Relaxed surfaces of N9Mn2Fe6H (R3m)

Miller indices refer to the conventional cell with roughly a = 3.0 Å, c = 67.6 Å. A slab's termination, or an adsorbate's site, needn't be the most stable one. Unless it was free, the lattice is the bulk crystal's, which may come from another functional.

A (0001) slab (12 Fe, 2 H, 4 Mn and 18 N atoms), relaxed in r2SCAN with the first 18 atoms held:
36
Lattice="3.047 0 0 0 5.2759 0 0 0 35.1982" pbc="T T F"
N 1.523 2.275 5.964
N 0 4.913 5.964
Fe 0 1.358 6.46
Fe 1.523 3.996 6.46
N 0 1.286 8.381
N 1.523 3.924 8.381
Fe 1.523 0.386 9.07
Fe 0 3.024 9.07
N 1.523 0.335 10.997
N 0 2.973 10.997
Fe 1.523 2.083 11.686
Fe 0 4.721 11.686
N 1.523 2.102 13.612
N 0 4.74 13.612
Mn 0 1.257 14.523
Mn 1.523 3.895 14.523
N 1.523 0.316 15.739
N 0 2.954 15.739
Mn 1.523 2.014 16.949
Mn 0 4.652 16.949
N 0 1.168 17.867
N 1.523 3.806 17.867
Fe 0 1.183 19.781
Fe 1.523 3.821 19.781
N 1.523 0.302 20.488
N 0 2.94 20.488
Fe 1.523 0.275 22.393
Fe 0 2.913 22.393
N 1.523 2.037 23.113
N 0 4.675 23.113
Fe 1.523 2.032 25.008
Fe 0 4.67 25.008
N 0 1.108 25.793
N 1.523 3.746 25.793
H 0 1.117 26.812
H 1.523 3.755 26.812

A (0001) slab with CO2H added as an adsorbate (1 C, 24 Fe, 5 H, 8 Mn, 36 N and 2 O atoms, net moment 0.3 μB), relaxed in r2SCAN with the first 36 atoms held:
76
Lattice="3.047 5.2759 0 -3.047 5.2759 0 0 0 35.1982" pbc="T T F"
H 0 1.113 5.883
H -1.523 3.751 5.883
H 1.523 3.751 5.883
H 0 6.389 5.883
N 0 1.103 6.901
N -1.523 3.741 6.901
N 1.523 3.741 6.901
N 0 6.379 6.901
Fe 0 4.665 7.687
Fe -1.523 7.303 7.687
Fe 1.523 7.303 7.687
Fe 0 9.941 7.687
N 0 4.666 9.584
N -1.523 7.304 9.584
N 1.523 7.304 9.584
N 0 9.942 9.584
Fe 0 2.909 10.298
Fe -1.523 5.547 10.298
Fe 1.523 5.547 10.298
Fe 0 8.185 10.298
N 0 2.939 12.209
N -1.523 5.577 12.209
N 1.523 5.577 12.209
N 0 8.215 12.209
Fe 0 1.183 12.915
Fe -1.523 3.821 12.915
Fe 1.523 3.821 12.915
Fe 0 6.459 12.915
N 0 1.165 14.831
N -1.523 3.803 14.831
N 1.523 3.803 14.831
N 0 6.441 14.831
Mn 0 4.648 15.747
Mn -1.523 7.286 15.747
Mn 1.523 7.286 15.747
Mn 0 9.924 15.747
N 0 2.95 16.958
N -1.524 5.589 16.959
N 1.524 5.588 16.959
N -0.001 8.227 16.958
Mn 0 1.25 18.174
Mn -1.524 3.889 18.173
Mn 1.523 3.888 18.174
Mn -0.001 6.526 18.174
N -0.002 4.735 19.084
N -1.524 7.373 19.087
N 1.523 7.374 19.084
N 0.001 10.01 19.086
Fe -0.004 4.715 21.01
Fe -1.523 7.353 21.013
Fe 1.521 7.359 21.008
Fe 0.002 9.991 21.01
N -0.002 2.967 21.698
N -1.524 5.607 21.708
N 1.522 5.608 21.685
N 0 8.243 21.708
Fe -0.02 3.017 23.625
Fe -1.523 5.639 23.637
Fe 1.52 5.661 23.606
Fe 0.018 8.299 23.632
N -0.002 1.272 24.31
N 1.518 3.917 24.278
N -0.002 6.539 24.307
N -1.52 3.923 24.367
Fe -0.01 1.346 26.222
Fe 1.542 3.933 26.185
Fe -0.014 6.636 26.235
Fe -1.604 3.953 26.344
N -1.567 7.517 26.744
N -0.103 10.224 26.715
N 1.531 7.487 26.751
N 0.05 4.86 26.994
C -0.103 4.799 28.403
H 1.74 5.256 28.619
O -1.177 4.497 28.874
O 0.95 5.076 29.157

A (0001) slab (24 Fe, 4 H, 8 Mn and 36 N atoms), relaxed in r2SCAN with the first 36 atoms held:
72
Lattice="3.047 5.2759 0 -3.047 5.2759 0 0 0 35.1982" pbc="T T F"
H 0 1.113 5.883
H -1.523 3.751 5.883
H 1.523 3.751 5.883
H 0 6.389 5.883
N 0 1.103 6.901
N -1.523 3.741 6.901
N 1.523 3.741 6.901
N 0 6.379 6.901
Fe 0 4.665 7.687
Fe -1.523 7.303 7.687
Fe 1.523 7.303 7.687
Fe 0 9.941 7.687
N 0 4.666 9.584
N -1.523 7.304 9.584
N 1.523 7.304 9.584
N 0 9.942 9.584
Fe 0 2.909 10.298
Fe -1.523 5.547 10.298
Fe 1.523 5.547 10.298
Fe 0 8.185 10.298
N 0 2.939 12.209
N -1.523 5.577 12.209
N 1.523 5.577 12.209
N 0 8.215 12.209
Fe 0 1.183 12.915
Fe -1.523 3.821 12.915
Fe 1.523 3.821 12.915
Fe 0 6.459 12.915
N 0 1.165 14.831
N -1.523 3.803 14.831
N 1.523 3.803 14.831
N 0 6.441 14.831
Mn 0 4.648 15.747
Mn -1.523 7.286 15.747
Mn 1.523 7.286 15.747
Mn 0 9.924 15.747
N 0.001 2.949 16.958
N -1.523 5.587 16.958
N 1.524 5.587 16.958
N 0.002 8.225 16.958
Mn -0.001 1.248 18.174
Mn -1.525 3.887 18.173
Mn 1.522 3.887 18.174
Mn -0.001 6.524 18.173
N -0.001 4.733 19.083
N -1.524 7.37 19.083
N 1.523 7.37 19.083
N -0.001 10.008 19.084
Fe -0.001 4.709 21.012
Fe -1.524 7.347 21.012
Fe 1.522 7.348 21.012
Fe -0.001 9.985 21.012
N -0.001 2.963 21.697
N -1.524 5.6 21.698
N 1.522 5.601 21.697
N -0.001 8.238 21.699
Fe -0.004 3.012 23.625
Fe -1.526 5.652 23.627
Fe 1.52 5.65 23.625
Fe -0.003 8.291 23.627
N -0.005 1.275 24.317
N -1.525 3.914 24.315
N 1.518 3.913 24.316
N -0.002 6.553 24.314
Fe -0.006 1.344 26.234
Fe -1.528 3.985 26.238
Fe 1.518 3.983 26.235
Fe -0.006 6.623 26.239
N -0.002 4.896 26.735
N -1.536 7.538 26.732
N 1.524 7.535 26.734
N -0.01 10.177 26.731

A (0001) slab with CO2H added as an adsorbate (1 C, 24 Fe, 5 H, 8 Mn, 36 N and 2 O atoms), relaxed in r2SCAN with the first 36 atoms held:
76
Lattice="3.047 5.2759 0 -3.047 5.2759 0 0 0 35.1982" pbc="T T F"
N 0 4.913 5.964
N -1.523 7.551 5.964
N 1.523 7.551 5.964
N 0 10.189 5.964
Fe 0 1.358 6.46
Fe -1.523 3.996 6.46
Fe 1.523 3.996 6.46
Fe 0 6.634 6.46
N 0 1.286 8.381
N -1.523 3.924 8.381
N 1.523 3.924 8.381
N 0 6.562 8.381
Fe 0 3.024 9.07
Fe -1.523 5.662 9.07
Fe 1.523 5.662 9.07
Fe 0 8.3 9.07
N 0 2.973 10.997
N -1.523 5.611 10.997
N 1.523 5.611 10.997
N 0 8.249 10.997
Fe 0 4.721 11.686
Fe -1.523 7.359 11.686
Fe 1.523 7.359 11.686
Fe 0 9.997 11.686
N 0 4.74 13.612
N -1.523 7.378 13.612
N 1.523 7.378 13.612
N 0 10.016 13.612
Mn 0 1.257 14.523
Mn -1.523 3.895 14.523
Mn 1.523 3.895 14.523
Mn 0 6.533 14.523
N 0 2.954 15.739
N -1.523 5.592 15.739
N 1.523 5.592 15.739
N 0 8.23 15.739
Mn 0 4.653 16.949
Mn -1.523 7.291 16.95
Mn 1.524 7.291 16.95
Mn 0 9.929 16.949
N 0 1.169 17.866
N -1.524 3.808 17.865
N 1.524 3.808 17.865
N 0 6.445 17.866
Fe -0.001 1.185 19.784
Fe -1.525 3.826 19.784
Fe 1.522 3.825 19.783
Fe -0.002 6.463 19.785
N -0.001 2.94 20.482
N -1.524 5.578 20.49
N 1.521 5.578 20.487
N -0.002 8.216 20.484
Fe 0 2.907 22.398
Fe -1.527 5.545 22.407
Fe 1.521 5.539 22.403
Fe -0.005 8.179 22.402
N -0.004 4.662 23.124
N -1.527 7.3 23.115
N 1.522 7.298 23.098
N -0.003 9.929 23.105
Fe -0.006 4.632 25.041
Fe -1.56 7.241 25.04
Fe 1.554 7.237 25.017
Fe -0.007 9.948 25.032
N -0.005 1.053 25.713
N -1.533 3.691 25.755
N 1.52 3.697 25.784
N -0.001 6.354 25.773
H -1.557 3.623 26.776
H 1.524 3.709 26.804
H 0.069 6.439 26.79
H 0.019 1.057 27.321
O 0.128 1.012 28.35
O 1.203 7.379 28.431
C -0.882 1.581 28.96
H -0.763 1.535 30.054
